Relaxed structures: Na2PtI6

In Na2PtI6, a fraction x of the I atoms was replaced by Br. Every composition used one cell of 9 atoms with 6 of these sites, and the atoms and the lattice relaxed.

Na2PtI6 (R-3), relaxed in LDA (VASP):
{"group": "R-3", "cell": {"a": 7.453, "c": 18.017}, "sites": [["I", "18f", 0.0225, 0.6207, 0.7534], ["Na", "6c", 0, 0, 0.3082], ["Pt", "3a", 0, 0, 0]]}

Na2PtI4Br2 (P-1), relaxed in rVV10 (our DFT code):
{"group": "P-1", "cell": {"a": 7.421, "b": 7.439, "c": 7.491, "alpha": 60.33, "beta": 60.34, "gamma": 60.32}, "sites": [["Br", "2i", 0.2267, 0.879, 0.2335], ["I", "2i", 0.1295, 0.3637, 0.7386], ["I", "2i", 0.3533, 0.773, 0.7292], ["Na", "2i", 0.3221, 0.286, 0.0774], ["Pt", "1a", 0, 0, 0]]}

Na2PtI4Br2 (P-1), relaxed in HSE06+D3(BJ) (our DFT code):
{"group": "P-1", "cell": {"a": 7.262, "b": 7.273, "c": 7.328, "alpha": 119.48, "beta": 90.04, "gamma": 119.81}, "sites": [["Br", "2i", 0.334, 0.1078, 0.2306], ["I", "2i", 0.142, 0.4915, 0.2656], ["I", "2i", 0.2296, 0.1006, 0.7403], ["Na", "2i", 0.3147, 0.633, 0.918], ["Pt", "1a", 0, 0, 0]]}

Na2PtI2Br4 (P-1), relaxed in rVV10 (our DFT code):
{"group": "P-1", "cell": {"a": 7.176, "b": 7.195, "c": 7.286, "alpha": 119.25, "beta": 91.64, "gamma": 117.9}, "sites": [["Br", "2i", 0.2408, 0.4597, 0.1132], ["Br", "2i", 0.2469, 0.8978, 0.777], ["I", "2i", 0.2784, 0.1283, 0.366], ["Na", "2i", 0.0721, 0.3976, 0.6959], ["Pt", "1a", 0, 0, 0]]}

Na2PtI2Br4 (P-1), relaxed in LDA (VASP):
{"group": "P-1", "cell": {"a": 6.946, "b": 7.005, "c": 7.087, "alpha": 92.11, "beta": 118.65, "gamma": 118.25}, "sites": [["Br", "2i", 0.1199, 0.3426, 0.8797], ["Br", "2i", 0.4705, 0.1278, 0.2208], ["I", "2i", 0.0819, 0.2377, 0.362], ["Na", "2i", 0.3844, 0.7058, 0.3015], ["Pt", "1a", 0, 0, 0]]}

Na2PtI2Br4 (P-1), relaxed in HSE06+D3(BJ) (our DFT code):
{"group": "P-1", "cell": {"a": 7.076, "b": 7.092, "c": 7.127, "alpha": 91.15, "beta": 119.44, "gamma": 118.31}, "sites": [["Br", "2i", 0.1007, 0.7582, 0.2227], ["Br", "2i", 0.4562, 0.2386, 0.1142], ["I", "2i", 0.1262, 0.2733, 0.3614], ["Na", "2i", 0.4009, 0.0774, 0.6988], ["Pt", "1a", 0, 0, 0]]}

Na2PtIBr5 (P1), relaxed in rVV10 (our DFT code):
9
Lattice="3.5816 -5.832 -2.0273 0.0004 -5.8672 4.1546 -3.6264 -5.8503 -2.0536" pbc="T T T"
I 0.765 -10.039 -2.109
Br -1.605 -7.319 -1.785
Br 2.345 -7.305 -0.369
Na 0.06 -5.495 0.02
Na -0.019 -12.236 0.118
Br -2.374 -10.247 0.427
Br 1.478 -10.224 1.836
Pt 3.559 -11.679 2.106
Br -0.805 -7.352 2.178

Na2PtIBr5 (P1), relaxed in HSE06+D3(BJ) (our DFT code):
9
Lattice="3.5173 -5.7689 -2.0057 0 -5.7896 4.068 -3.5429 -5.7798 -2.0206" pbc="T T T"
I 0.754 -9.956 -2.108
Br -1.58 -7.201 -1.751
Br 2.307 -7.197 -0.403
Na 0.065 -5.401 0.012
Na -0.01 -12.111 0.087
Br -2.325 -10.139 0.429
Br 1.481 -10.129 1.774
Pt 3.495 -11.543 2.039
Br -0.771 -7.235 2.151

Na2PtBr6 (R-3), relaxed in rVV10 (our DFT code):
{"group": "R-3", "cell": {"a": 7.092, "c": 17.208}, "sites": [["Br", "18f", 0.0212, 0.6209, 0.7525], ["Na", "6c", 0, 0, 0.3063], ["Pt", "3a", 0, 0, 0]]}

Na2PtBr6 (R-3), relaxed in LDA (VASP):
{"group": "R-3", "cell": {"a": 6.919, "c": 16.543}, "sites": [["Br", "18f", 0.0207, 0.616, 0.7532], ["Na", "6c", 0, 0, 0.3031], ["Pt", "3a", 0, 0, 0]]}

Na2PtBr6 (R-3), relaxed in HSE06+D3(BJ) (our DFT code):
{"group": "R-3", "cell": {"a": 6.959, "c": 17.048}, "sites": [["Br", "18f", 0.0241, 0.6198, 0.7508], ["Na", "6c", 0, 0, 0.3048], ["Pt", "3a", 0, 0, 0]]}
